Relaxed surfaces of Pd2Al5 (P63/mmc)

Miller indices refer to the conventional cell with roughly a = 8.0 Å, c = 7.9 Å. A slab's termination, or an adsorbate's site, needn't be the most stable one. Unless it was free, the lattice is the bulk crystal's, which may come from another functional.

A (21-32) slab (100 Al and 40 Pd atoms), relaxed in r2SCAN:
140
Lattice="11.2412 0 0 0.5615 18.0295 0 0 0 24.8758" pbc="T T F"
Al 8.846 10.339 7.592
Pd 8.382 14.755 7.642
Al 3.85 3.812 7.696
Pd 10.211 8.364 7.68
Al 5.909 5.619 7.814
Al 4.565 11.881 7.769
Al 1.36 13.153 7.835
Al 2.084 15.846 7.816
Al 4.915 1.153 7.94
Pd 3.515 6.473 7.908
Al 1.333 7.713 7.891
Al 10.961 0.91 8.047
Al 8.511 1.954 7.958
Al 5.883 14.396 7.966
Al 10.593 3.646 8.108
Al 0.385 10.472 8.107
Al 9.829 12.769 8.236
Pd 4.661 16.692 8.241
Al 7.943 7.442 8.282
Al 3.516 9.329 8.266
Al 6.246 9.846 8.309
Pd 7.182 12.101 8.268
Pd 1.576 2.723 8.42
Al 10.637 15.462 8.405
Pd 8.347 4.678 8.47
Al 7.228 16.8 8.49
Al 2.3 0.356 8.613
Al 10.344 6.202 8.958
Pd 3.516 13.915 9.011
Al 1.722 5.105 9.109
Al 6.125 3.294 9.174
Pd 5.595 7.792 9.445
Pd 6.988 0.993 9.733
Al 2.942 11.667 9.986
Al 7.975 14.361 10.007
Pd 0.781 17.135 9.952
Al 10.165 8.816 10.065
Al 3.014 7.295 10.157
Al 5.718 12.672 10.217
Al 1.25 14.47 10.233
Al 3.335 2.627 10.256
Pd 4.413 4.95 10.283
Pd 1.639 9.543 10.256
Al 8.452 11.543 10.343
Al 3.267 16.265 10.295
Al 9.347 0.437 10.375
Al 8.624 3.161 10.424
Al 7.09 5.679 10.352
Al 4.755 0.047 10.473
Al 0.509 1.961 10.549
Pd 10.207 13.538 10.707
Pd 5.745 15.351 10.705
Pd 0.566 6.729 11.016
Al 4.404 9.498 10.95
Al 11.173 11.294 10.95
Al 7.383 8.389 11.077
Al 7.661 16.902 11.374
Pd 2.536 0.57 11.611
Al 10.33 15.853 11.573
Al 3.535 13.934 11.741
Al 2.634 5.31 12.038
Al 11.196 4.527 12.101
Al 4.98 6.938 12.091
Pd 4.504 11.68 12.145
Al 7.173 1.551 12.179
Al 5.682 4.136 12.194
Al 9.593 7.092 12.21
Pd 9.048 9.934 12.189
Al 0 0 12.438
Pd 9.946 2.311 12.382
Al 0.281 9.015 12.438
Pd 1.857 15.719 12.494
Pd 7.298 6.35 12.731
Pd 2.755 8.096 12.687
Al 2.209 10.937 12.666
Al 6.121 13.894 12.682
Al 4.63 16.478 12.697
Al 6.823 11.092 12.784
Al 9.169 12.719 12.838
Al 0.606 13.503 12.774
Al 8.268 4.095 13.135
Al 1.472 2.176 13.302
Pd 9.267 17.46 13.264
Al 4.142 1.128 13.502
Al 4.42 9.641 13.799
Al 0.629 6.736 13.925
Al 7.399 8.532 13.925
Pd 11.236 11.3 13.86
Pd 6.058 2.678 14.17
Pd 1.596 4.492 14.169
Al 11.293 16.069 14.326
Al 7.048 17.983 14.403
Al 3.351 6.487 14.533
Al 4.713 12.35 14.524
Al 3.179 14.868 14.452
Al 2.456 17.593 14.501
Al 8.535 1.765 14.581
Al 10.553 3.559 14.643
Pd 10.163 8.486 14.62
Pd 7.39 13.079 14.593
Al 8.468 15.402 14.62
Al 6.085 5.357 14.659
Al 8.789 10.734 14.719
Al 1.638 9.214 14.811
Pd 11.021 0.894 14.923
Al 3.827 3.669 14.869
Al 8.861 6.363 14.89
Pd 4.815 17.037 15.143
Pd 6.208 10.238 15.431
Al 5.678 14.735 15.702
Al 10.081 12.924 15.767
Pd 8.287 4.114 15.865
Al 1.459 11.827 15.917
Al 9.502 17.674 16.263
Al 4.575 1.23 16.385
Pd 3.456 13.351 16.406
Al 1.165 2.568 16.471
Pd 10.227 15.307 16.456
Pd 7.142 1.337 16.635
Al 1.973 5.261 16.64
Pd 4.621 5.929 16.608
Al 5.557 8.183 16.566
Al 8.286 8.7 16.61
Al 3.86 10.588 16.594
Al 11.418 7.557 16.768
Al 1.209 14.384 16.768
Al 0.841 17.12 16.829
Al 5.92 3.634 16.91
Al 3.292 16.076 16.918
Al 6.888 16.877 16.936
Al 10.443 4.876 17.041
Al 10.469 10.316 16.985
Pd 8.288 11.556 16.968
Al 9.719 2.184 17.06
Al 7.237 6.149 17.106
Al 5.894 12.41 17.061
Pd 3.421 3.274 17.234
Pd 1.592 9.665 17.196
Al 7.953 14.218 17.18
Al 2.957 7.691 17.284

A (10-12) slab (80 Al and 32 Pd atoms), relaxed in r2SCAN:
112
Lattice="8.1448 0 0 0 16.0947 0 0 0 27.8608" pbc="T T F"
Al 4.072 2.689 7.151
Al 0 4.841 7.35
Pd 2.394 4.493 7.725
Pd 5.751 4.493 7.725
Al 4.072 8.633 7.71
Al 1.55 7.114 7.77
Al 6.595 7.114 7.77
Pd 4.072 11.072 8.302
Pd 0 11.618 8.318
Al 0 14.185 8.496
Al 4.072 6.212 8.648
Al 1.751 9.859 8.624
Al 6.394 9.859 8.624
Al 2.199 15.592 8.602
Al 5.945 15.592 8.602
Al 1.731 2.279 8.676
Al 6.413 2.279 8.676
Al 2.355 12.8 8.876
Al 5.79 12.8 8.876
Pd 4.072 1.073 9.218
Pd 0 0.615 9.583
Al 4.072 3.552 9.787
Al 1.799 5.256 9.953
Al 6.346 5.256 9.953
Al 0 7.377 10.218
Pd 2.491 7.87 10.234
Pd 5.654 7.87 10.234
Al 4.072 14.721 10.421
Al 4.072 10.089 10.484
Al 0 12.244 10.599
Pd 1.661 14.307 11.017
Pd 6.484 14.307 11.017
Al 2.43 0.912 11.127
Al 5.715 0.912 11.127
Al 0 2.567 11.225
Pd 4.072 5.487 11.466
Pd 0 5.04 11.671
Al 1.742 9.462 12.005
Al 6.403 9.462 12.005
Al 0 16.061 12.146
Al 2.338 12.195 12.154
Al 5.807 12.195 12.154
Al 2.316 3.857 12.288
Al 5.828 3.857 12.288
Al 4.072 8.033 12.314
Al 1.675 6.654 12.544
Al 6.47 6.654 12.544
Pd 0 11.031 12.808
Pd 4.072 10.598 13.069
Al 0 13.502 13.133
Al 2.338 15.108 13.274
Al 5.807 15.108 13.274
Pd 1.605 1.73 13.424
Pd 6.54 1.73 13.424
Al 4.072 1.175 13.689
Al 0 4.039 13.912
Al 4.072 5.873 13.949
Al 0 8.737 14.172
Pd 2.468 8.182 14.436
Pd 5.677 8.182 14.436
Al 1.734 10.899 14.587
Al 6.41 10.899 14.587
Al 4.072 12.505 14.728
Pd 0 15.409 14.791
Pd 4.072 14.976 15.053
Al 2.397 3.258 15.317
Al 5.747 3.258 15.317
Al 0 1.879 15.547
Al 1.756 6.055 15.573
Al 6.389 6.055 15.573
Al 4.072 9.946 15.715
Al 1.735 13.811 15.707
Al 6.41 13.811 15.707
Al 2.331 0.451 15.856
Al 5.814 0.451 15.856
Pd 4.072 4.872 16.19
Pd 0 4.425 16.395
Al 4.072 7.346 16.636
Al 1.643 9 16.733
Al 6.502 9 16.733
Pd 2.412 11.7 16.844
Pd 5.733 11.7 16.844
Al 4.072 13.763 17.262
Al 0 11.286 17.44
Al 0 15.918 17.377
Pd 1.581 2.042 17.627
Pd 6.563 2.042 17.627
Al 4.072 2.535 17.643
Al 2.273 4.656 17.908
Al 5.872 4.656 17.908
Al 0 6.36 18.074
Pd 4.072 9.297 18.278
Pd 0 8.839 18.643
Al 1.717 13.207 18.985
Al 6.428 13.207 18.985
Al 2.322 0.053 19.237
Al 5.823 0.053 19.237
Al 0 3.7 19.213
Al 2.341 7.633 19.184
Al 5.804 7.633 19.184
Al 1.873 10.415 19.259
Al 6.272 10.415 19.259
Al 4.072 11.822 19.365
Pd 4.072 14.389 19.543
Pd 0 14.935 19.559
Al 2.523 2.798 20.091
Al 5.622 2.798 20.091
Pd 1.678 5.419 20.136
Pd 6.467 5.419 20.136
Al 0 1.279 20.151
Al 4.072 5.071 20.511
Al 0 7.224 20.71

A (10-10) slab (40 Al and 16 Pd atoms), relaxed in r2SCAN:
56
Lattice="7.7476 0 0 0 8.1448 0 0 0 28.3872" pbc="T T F"
Al 4.007 0 7.331
Al 6.087 4.072 7.799
Pd 5.767 1.66 8.24
Pd 5.767 6.485 8.24
Al 0.484 2.226 8.469
Al 0.484 5.919 8.469
Al 3.396 2.316 8.576
Al 3.396 5.829 8.576
Pd 1.95 0 9.156
Pd 1.893 4.072 9.433
Al 7.221 0 9.71
Al 4.317 0 10.002
Al 5.855 2.317 10.583
Al 5.855 5.828 10.583
Al 1.859 1.769 10.885
Al 1.859 6.376 10.885
Al 0.392 4.072 11.424
Al 3.446 4.072 11.382
Pd 5.848 0 11.935
Pd 5.786 4.072 12.436
Al 4.293 1.735 12.79
Al 4.293 6.41 12.79
Al 7.307 1.741 12.87
Al 7.307 6.404 12.87
Pd 1.931 2.484 13.299
Pd 1.931 5.661 13.299
Al 1.88 0 13.831
Al 3.858 4.072 14.171
Al 7.732 4.072 14.216
Al 5.754 0 14.556
Pd 5.805 2.484 15.088
Pd 5.805 5.661 15.088
Al 3.433 1.741 15.517
Al 3.433 6.404 15.517
Al 0.419 1.735 15.598
Al 0.419 6.41 15.598
Pd 1.913 4.072 15.952
Pd 1.974 0 16.452
Al 4.266 4.072 16.963
Al 7.32 4.072 17.006
Al 5.732 1.769 17.502
Al 5.732 6.376 17.502
Al 1.981 2.317 17.805
Al 1.981 5.828 17.805
Al 0.443 0 18.385
Al 3.347 0 18.678
Pd 5.767 4.072 18.954
Pd 5.824 0 19.231
Al 7.269 2.316 19.811
Al 7.269 5.829 19.811
Al 4.358 2.226 19.918
Al 4.358 5.919 19.918
Pd 1.893 1.66 20.147
Pd 1.893 6.485 20.147
Al 2.214 4.072 20.588
Al 0.133 0 21.056

A (20-21) slab (80 Al and 32 Pd atoms), relaxed in r2SCAN with the first 43 atoms held:
112
Lattice="8.1448 0 0 4.0724 17.0252 0 0 0 27.4942" pbc="T T F"
Pd 4.072 3.908 11.442
Al 1.732 5.476 11.579
Al 6.413 5.476 11.579
Al 8.145 8.083 11.621
Pd 8.145 3.711 11.875
Al 4.072 9.974 12.142
Pd 5.697 12.125 12.091
Pd 10.593 12.125 12.091
Pd 2.448 7.822 12.193
Pd 5.697 7.822 12.193
Pd 8.145 16.236 12.41
Al 8.145 11.865 12.663
Al 6.413 14.472 12.705
Al 9.877 14.472 12.705
Pd 4.072 16.04 12.842
Al 8.145 1.532 13.08
Al 2.304 3.16 13.085
Al 5.841 3.16 13.085
Al 4.072 5.741 13.185
Al 6.413 9.827 13.56
Al 9.877 9.827 13.56
Al 4.072 13.499 13.747
Al 2.34 0.147 13.934
Al 5.804 0.147 13.934
Al 8.145 4.233 14.31
Al 1.768 6.814 14.409
Al 6.376 6.814 14.409
Al 4.072 8.442 14.414
Pd 4.072 10.959 14.652
Al 6.413 12.527 14.789
Al 9.877 12.527 14.789
Al 8.145 15.134 14.831
Pd 8.145 10.762 15.085
Pd 1.625 2.151 15.301
Pd 6.52 2.151 15.301
Al 0 0 15.352
Pd 5.697 14.874 15.403
Pd 10.593 14.874 15.403
Pd 4.072 6.263 15.62
Al 4.072 1.891 15.873
Al 2.34 4.498 15.915
Al 5.804 4.498 15.915
Pd 8.145 6.066 16.052
Al 8.145 16.422 7.412
Al 5.737 12.269 7.476
Al 10.552 12.269 7.476
Al 4.072 7.088 7.808
Al 2.389 9.593 7.978
Al 5.756 9.593 7.978
Al 8.145 11.271 8.143
Pd 8.145 13.728 8.293
Al 5.876 15.364 8.294
Al 10.413 15.364 8.294
Pd 4.072 13.711 8.612
Al 4.072 2.863 8.735
Al 8.145 0.721 8.825
Pd 2.478 0.683 9.049
Pd 5.667 0.683 9.049
Pd 2.577 5.002 9.081
Pd 5.568 5.002 9.081
Pd 8.145 9.109 9.168
Al 8.145 4.936 9.303
Al 6.396 7.353 9.361
Al 9.893 7.353 9.361
Al 4.072 11.472 9.763
Pd 4.072 8.959 9.917
Al 6.396 13.186 9.969
Al 9.894 13.186 9.969
Al 8.145 15.61 10.005
Al 1.703 2.84 10.155
Al 6.441 2.84 10.155
Al 4.072 6.467 10.52
Al 6.434 10.114 10.682
Al 9.856 10.114 10.682
Al 4.072 1.399 11.145
Al 4.072 14.228 11.052
Al 5.844 16.727 11.185
Al 10.446 16.727 11.185
Al 5.846 10.291 16.31
Al 10.444 10.291 16.31
Al 8.145 8.583 16.373
Al 4.072 12.727 16.458
Al 6.437 16.886 16.796
Al 9.852 16.886 16.796
Al 8.145 3.499 16.968
Al 2.405 7.157 17.347
Al 5.74 7.157 17.347
Al 6.395 13.753 17.482
Al 9.895 13.753 17.482
Pd 8.145 1 17.603
Al 8.145 11.23 17.677
Al 4.072 15.504 17.74
Al 2.314 2.615 18.15
Al 5.831 2.615 18.15
Al 4.072 5.028 18.194
Pd 4.072 0.877 18.314
Pd 1.499 4.978 18.394
Pd 6.646 4.978 18.394
Pd 6.529 9.282 18.405
Pd 9.761 9.282 18.405
Al 8.145 7.128 18.738
Al 4.072 9.406 18.893
Pd 4.072 13.272 18.876
Pd 8.145 13.309 19.133
Al 5.928 11.627 19.243
Al 10.361 11.627 19.243
Al 8.145 15.733 19.302
Al 1.697 0.318 19.498
Al 6.447 0.318 19.498
Al 8.145 2.921 19.675
Al 5.802 14.636 20
Al 10.487 14.636 20

A (21-32) slab (100 Al and 40 Pd atoms), relaxed in r2SCAN:
140
Lattice="11.2412 0 0 0.5615 18.0295 0 0 0 25.6459" pbc="T T F"
Al 10.265 15.726 7.44
Al 5.807 2.841 7.964
Pd 7.203 0.867 8.121
Al 1.671 4.638 8.103
Al 1.452 14.394 8.102
Al 8.079 14.358 8.129
Al 9.62 0.391 8.214
Pd 5.608 7.324 8.213
Al 10.437 8.51 8.164
Al 3.041 7.082 8.329
Al 2.631 11.812 8.295
Al 6.058 12.634 8.332
Al 3.454 16.299 8.252
Pd 0.998 16.981 8.31
Al 8.58 2.98 8.479
Al 8.522 11.592 8.508
Al 0.478 2.08 8.593
Pd 4.295 4.721 8.631
Al 7.075 5.255 8.568
Pd 1.752 9.394 8.611
Al 4.909 0.07 8.684
Al 3.202 2.509 8.723
Al 7.788 8.324 8.745
Pd 10.324 13.455 8.728
Al 4.357 9.427 8.91
Pd 5.897 15.365 8.871
Al 11.173 11.097 8.964
Pd 0.711 6.679 9.409
Al 7.981 16.777 9.426
Al 3.699 13.985 9.664
Pd 2.552 0.421 9.824
Pd 4.597 11.696 10.146
Al 10.517 15.549 10.153
Al 11.228 4.444 10.293
Al 9.608 7.071 10.417
Pd 9.111 9.925 10.42
Al 7.185 1.459 10.48
Al 4.982 6.986 10.513
Al 0.572 17.991 10.533
Pd 9.968 2.255 10.647
Al 2.774 5.321 10.55
Al 0.912 13.278 10.639
Al 5.523 4.142 10.663
Al 0.295 8.977 10.663
Pd 1.959 15.611 10.713
Al 2.344 10.774 10.843
Al 6.953 11.185 10.824
Al 6.305 13.896 10.796
Al 4.654 16.381 10.785
Pd 7.292 6.27 10.959
Al 9.366 12.793 10.97
Pd 2.788 8.091 11.074
Al 8.232 4.001 11.217
Al 1.414 2.223 11.275
Al 4.408 1.096 11.435
Pd 9.373 17.472 11.508
Al 4.687 9.623 11.795
Al 7.441 8.562 11.916
Pd 11.37 11.304 12.048
Al 0.586 6.643 12.103
Pd 1.576 4.389 12.504
Al 2.586 17.723 12.453
Pd 6.08 2.648 12.594
Al 4.785 12.345 12.568
Al 8.861 15.242 12.568
Al 11.569 16.082 12.619
Al 3.235 14.95 12.677
Al 7.192 17.859 12.703
Al 8.571 1.748 12.823
Pd 10.156 8.439 12.846
Al 8.852 10.763 12.823
Pd 7.548 13.086 12.8
Al 10.512 3.666 12.943
Al 6.135 5.443 13.027
Al 3.228 6.575 12.969
Pd 11.062 0.848 13.052
Al 8.843 6.283 13.078
Al 1.678 9.18 13.078
Pd 4.887 17.136 13.142
Al 3.877 3.802 13.193
Al 5.877 14.882 13.543
Pd 6.334 10.221 13.598
Al 10.263 12.963 13.73
Al 1.776 11.902 13.851
Pd 8.331 4.053 14.138
Al 1.493 2.399 14.211
Al 4.487 1.273 14.371
Al 9.472 17.524 14.429
Pd 3.675 13.434 14.572
Al 8.338 8.732 14.676
Pd 10.412 15.255 14.687
Al 10.751 10.341 14.822
Al 4.119 10.751 14.803
Al 1.809 5.144 14.861
Pd 4.504 5.914 14.933
Al 11.399 7.629 14.85
Pd 7.174 1.241 14.999
Al 5.551 8.247 15.007
Al 6.168 12.548 14.983
Al 0.939 17.383 14.983
Al 5.891 3.534 15.113
Al 1.481 14.539 15.133
Al 3.689 16.204 15.096
Al 9.958 2.036 15.166
Pd 8.593 11.6 15.226
Al 8.096 14.454 15.229
Al 6.476 17.081 15.352
Al 7.188 5.976 15.493
Pd 1.866 9.829 15.5
Pd 3.349 3.074 15.822
Al 2.764 7.54 15.982
Al 9.723 4.748 16.22
Pd 5.752 14.846 16.237
Al 6.531 10.428 16.682
Al 2.106 12.098 16.736
Pd 0.565 6.161 16.775
Al 2.699 0.986 16.923
Pd 7.38 8.07 16.918
Al 9.916 13.201 16.901
Al 0.993 3.425 16.962
Pd 4.711 12.131 17.035
Pd 2.168 16.804 17.015
Al 5.423 1.416 17.053
Al 9.182 9.933 17.138
Al 10.629 16.27 17.078
Al 8.562 0.516 17.167
Pd 5.465 4.544 17.336
Al 0.405 8.891 17.314
Al 3.422 14.443 17.317
Al 7.522 3.105 17.432
Al 3.008 5.226 17.394
Al 3.832 9.713 17.351
Pd 0.855 14.201 17.433
Pd 9.939 2.629 17.525
Al 5.011 7.131 17.544
Al 9.625 7.167 17.517
Al 7.267 13.015 17.482
Al 4.792 16.887 17.543
Al 0.094 0.655 17.682
Al 7.439 5.8 18.206

A (11-20) slab (60 Al and 24 Pd atoms), relaxed in r2SCAN:
84
Lattice="7.7476 0 0 0 14.1072 0 0 0 27.3202" pbc="T T F"
Pd 5.811 0.883 7.506
Pd 1.937 13.224 7.506
Al 0.452 1.301 7.968
Al 3.422 1.301 7.968
Al 4.326 12.806 7.968
Al 7.295 12.806 7.968
Al 5.811 3.231 8.091
Al 1.937 10.877 8.091
Al 0 7.054 9.473
Al 3.874 7.054 9.473
Pd 1.937 2.438 9.619
Al 0.414 4.355 9.581
Al 3.46 4.355 9.581
Pd 5.811 5.249 9.598
Pd 1.937 8.858 9.598
Al 4.288 9.752 9.581
Al 7.334 9.752 9.581
Pd 5.811 11.669 9.619
Al 5.811 0.294 9.786
Al 1.937 13.813 9.786
Pd 1.937 6.159 11.181
Pd 5.811 7.949 11.181
Al 0.422 1.397 11.301
Al 3.451 1.397 11.301
Al 5.811 3.405 11.338
Al 1.937 10.702 11.338
Al 4.296 12.71 11.301
Al 7.325 12.71 11.301
Al 1.937 3.739 11.915
Al 4.319 5.726 11.92
Al 7.303 5.726 11.92
Al 0.445 8.381 11.92
Al 3.429 8.381 11.92
Al 5.811 10.368 11.915
Pd 5.811 0.99 12.184
Pd 1.937 13.117 12.184
Al 0 0 13.66
Al 3.874 0 13.66
Pd 1.937 1.925 13.66
Al 4.317 2.759 13.66
Al 7.305 2.759 13.66
Pd 5.811 4.755 13.66
Al 1.937 6.698 13.66
Al 5.811 7.409 13.66
Pd 1.937 9.353 13.66
Al 0.443 11.349 13.66
Al 3.431 11.349 13.66
Pd 5.811 12.182 13.66
Pd 5.811 0.99 15.136
Pd 1.937 13.117 15.136
Al 1.937 3.739 15.405
Al 4.319 5.726 15.4
Al 7.303 5.726 15.4
Al 0.445 8.381 15.4
Al 3.429 8.381 15.4
Al 5.811 10.368 15.405
Al 0.422 1.397 16.019
Al 3.451 1.397 16.019
Al 5.811 3.405 15.982
Al 1.937 10.702 15.982
Al 4.296 12.71 16.019
Al 7.325 12.71 16.019
Pd 1.937 6.159 16.139
Pd 5.811 7.949 16.139
Al 5.811 0.294 17.534
Al 1.937 13.813 17.534
Pd 1.937 2.438 17.701
Al 0.414 4.355 17.74
Al 3.46 4.355 17.74
Pd 5.811 5.249 17.723
Pd 1.937 8.858 17.723
Al 4.288 9.752 17.74
Al 7.334 9.752 17.74
Pd 5.811 11.669 17.701
Al 0 7.054 17.847
Al 3.874 7.054 17.847
Al 5.811 3.231 19.229
Al 1.937 10.877 19.229
Al 0.452 1.301 19.353
Al 3.422 1.301 19.353
Al 4.326 12.806 19.353
Al 7.295 12.806 19.353
Pd 5.811 0.883 19.814
Pd 1.937 13.224 19.814

A (21-30) slab (80 Al and 32 Pd atoms), relaxed in r2SCAN:
112
Lattice="7.7476 0 0 0 21.5492 0 0 0 25.0609" pbc="T T F"
Al 5.811 21.08 7.073
Al 5.811 2.268 7.611
Pd 5.811 18.413 7.594
Pd 5.811 7.131 7.75
Pd 1.937 5.582 8.03
Al 5.811 9.606 8.021
Al 4.297 16.443 7.967
Al 7.324 16.443 7.967
Al 0.424 7.697 8.216
Al 3.45 7.697 8.216
Al 4.377 4.898 8.288
Al 7.244 4.898 8.288
Al 0.509 0.758 8.356
Al 3.365 0.758 8.356
Pd 1.937 15.473 8.447
Al 3.95 13.788 8.47
Al 7.671 13.788 8.47
Al 1.937 3.187 8.589
Pd 5.811 11.953 8.979
Al 4.279 19.73 8.961
Al 7.342 19.73 8.961
Al 0.44 11.146 9.123
Al 3.433 11.146 9.123
Al 1.937 17.821 9.347
Pd 1.937 9.228 9.527
Pd 5.811 0.564 9.629
Pd 1.937 20.381 9.719
Pd 5.811 15.036 10.016
Al 5.811 7.198 10.096
Al 5.811 17.57 10.054
Al 1.937 6.522 10.224
Al 4.325 2.661 10.283
Al 7.296 2.661 10.283
Pd 1.937 13.137 10.317
Pd 5.811 4.636 10.437
Al 0.441 15.612 10.572
Al 3.433 15.612 10.572
Pd 1.937 1.884 10.829
Al 0.041 0.008 11.044
Al 3.832 0.008 11.044
Al 5.811 10.523 11.065
Al 4.331 12.999 11.143
Al 7.291 12.999 11.143
Al 0.413 8.567 11.381
Al 3.46 8.567 11.381
Pd 5.811 19.707 11.401
Al 0.457 18.886 11.546
Al 3.417 18.886 11.546
Al 1.937 10.961 11.573
Al 4.313 5.896 11.984
Al 7.308 5.896 11.984
Pd 1.937 16.959 12.035
Al 1.937 4.006 12.215
Pd 5.811 1.208 12.383
Pd 5.811 8.324 12.359
Al 5.811 14.96 12.505
Al 1.937 14.285 12.556
Pd 1.937 6.488 12.678
Pd 1.937 20.921 12.702
Al 5.811 3.691 12.846
Pd 5.811 12.286 13.026
Al 0.439 1.8 13.077
Al 3.435 1.8 13.077
Al 4.331 10.359 13.515
Al 7.291 10.359 13.515
Al 5.811 18.285 13.488
Pd 1.937 9.539 13.66
Al 4.287 20.678 13.68
Al 7.334 20.678 13.68
Al 0.457 16.246 13.918
Al 3.417 16.246 13.918
Al 3.915 7.688 14.017
Al 7.706 7.688 14.017
Al 1.937 18.722 13.996
Pd 5.811 5.813 14.232
Al 4.315 13.633 14.489
Al 7.307 13.633 14.489
Pd 1.937 3.06 14.624
Pd 5.811 16.109 14.744
Al 5.811 1.174 14.837
Al 0.451 5.035 14.778
Al 3.423 5.035 14.778
Al 1.937 0.498 14.965
Al 1.937 11.675 15.006
Pd 1.937 14.21 15.045
Pd 5.811 8.864 15.342
Pd 1.937 7.132 15.432
Pd 5.811 20.018 15.534
Al 5.811 11.425 15.714
Al 4.314 18.099 15.938
Al 7.307 18.099 15.938
Al 0.405 9.516 16.1
Al 3.469 9.516 16.1
Pd 1.937 17.292 16.082
Al 5.811 4.509 16.472
Pd 5.811 13.772 16.614
Al 0.076 15.458 16.59
Al 3.798 15.458 16.59
Al 4.383 6.938 16.705
Al 7.239 6.938 16.705
Al 4.298 0 16.845
Al 7.323 0 16.845
Al 0.503 2.798 16.773
Al 3.371 2.798 16.773
Pd 5.811 2.114 17.031
Al 1.937 19.639 17.04
Al 0.423 12.802 17.094
Al 3.45 12.802 17.094
Pd 1.937 0.565 17.311
Al 1.937 5.428 17.449
Pd 1.937 10.832 17.467
Al 1.937 8.166 17.988

A (10-11) slab (80 Al and 32 Pd atoms), relaxed in r2SCAN:
112
Lattice="11.2412 0 0 5.3398 15.1831 0 0 0 24.7116" pbc="T T F"
Al 11.223 0 7.196
Al 11.71 8.921 7.183
Al 3.529 1.376 7.251
Pd 1.113 2.119 7.972
Pd 10.56 6.756 8.034
Pd 9.405 9.747 8.016
Al 8.198 11.926 8.017
Pd 7.595 14.38 7.951
Al 11.174 4.345 8.067
Al 9.679 1.908 8.325
Al 5.477 12.727 8.312
Al 7.093 0.901 8.449
Al 5.847 4.156 8.442
Al 8.461 5.198 8.41
Al 6.811 9.471 8.39
Al 4.176 8.497 8.459
Al 14.142 11.7 8.455
Al 3.025 3.625 8.809
Al 12.969 6.98 8.771
Al 11.329 11.217 8.755
Al 14.555 14.392 8.754
Al 10.027 14.549 8.792
Al 6.238 6.797 9.012
Pd 3.978 5.922 9.222
Pd 12.295 13.512 9.228
Pd 5.097 1.986 9.684
Pd 13.395 9.567 9.713
Al 2.652 1.03 9.785
Pd 8.386 7.624 9.83
Al 10.938 8.627 9.762
Pd 0.112 0.044 9.956
Pd 9.581 3.69 10.223
Pd 6.604 11.342 10.212
Al 11.867 2.786 10.445
Al 10.659 5.935 10.429
Al 8.921 10.435 10.391
Al 7.705 13.543 10.395
Al 7.276 2.89 10.616
Al 4.358 10.376 10.637
Al 6.704 0.05 11.053
Al 9.491 1.201 11.097
Al 4.957 4.507 11.058
Al 2.22 5.238 11.069
Al 3.738 7.616 11.06
Al 13.255 12.07 11.052
Al 10.539 12.83 11.062
Al 4.846 13.119 11.09
Al 7.956 5.55 11.195
Al 6.648 8.857 11.171
Pd 2.849 2.86 11.722
Pd 12.307 7.414 11.723
Pd 11.128 10.442 11.706
Pd 9.376 14.995 11.704
Al 9.54 8.116 12.03
Al 1.329 0.485 12.069
Al 5.343 2.085 12.349
Al 13.627 9.658 12.363
Al 6.4 11.257 12.642
Al 9.43 3.626 12.682
Pd 7.842 1.3 13.005
Pd 6.663 4.328 12.989
Pd 4.88 8.882 12.99
Pd 14.934 11.931 13.007
Al 1.081 2.885 13.541
Al 11.014 6.193 13.517
Al 5.509 6.504 13.642
Al 9.479 10.541 13.614
Al 8.223 13.807 13.622
Al 13.771 14.095 13.649
Al 3.991 4.126 13.652
Al 2.772 7.235 13.654
Al 12.266 11.693 13.659
Al 11.055 14.856 13.66
Al 3.371 1.366 14.075
Al 11.695 8.853 14.095
Al 10.049 1.308 14.32
Al 8.311 5.807 14.282
Al 7.103 8.956 14.266
Al 5.364 13.382 14.316
Pd 1.125 0.401 14.499
Pd 9.389 8.052 14.488
Pd 7.617 11.699 14.756
Al 8.032 3.116 14.949
Pd 10.584 4.118 14.882
Al 5.077 10.712 14.926
Pd 5.575 2.176 14.999
Pd 13.873 9.756 15.028
Pd 3.751 5.82 15.49
Pd 12.015 13.413 15.484
Al 12.732 4.946 15.7
Al 6.001 4.763 15.941
Al 4.704 8.118 15.902
Al 14.283 12.377 15.92
Al 7.642 0.526 15.957
Al 9.755 12.533 15.957
Al 4.828 0.042 16.256
Al 0.918 2.271 16.321
Al 3.553 3.245 16.252
Al 10.509 6.544 16.302
Al 13.124 7.586 16.27
Al 11.877 10.841 16.263
Al 9.291 9.835 16.386
Al 7.592 14.199 16.399
Al 7.796 7.397 16.644
Pd 9.565 1.995 16.696
Pd 8.41 4.986 16.678
Pd 6.616 9.623 16.74
Al 16.112 15 16.695
Pd 5.474 12.545 16.761
Al 7.26 2.821 17.529
Al 4.2 10.367 17.461
Al 7.747 11.743 17.516
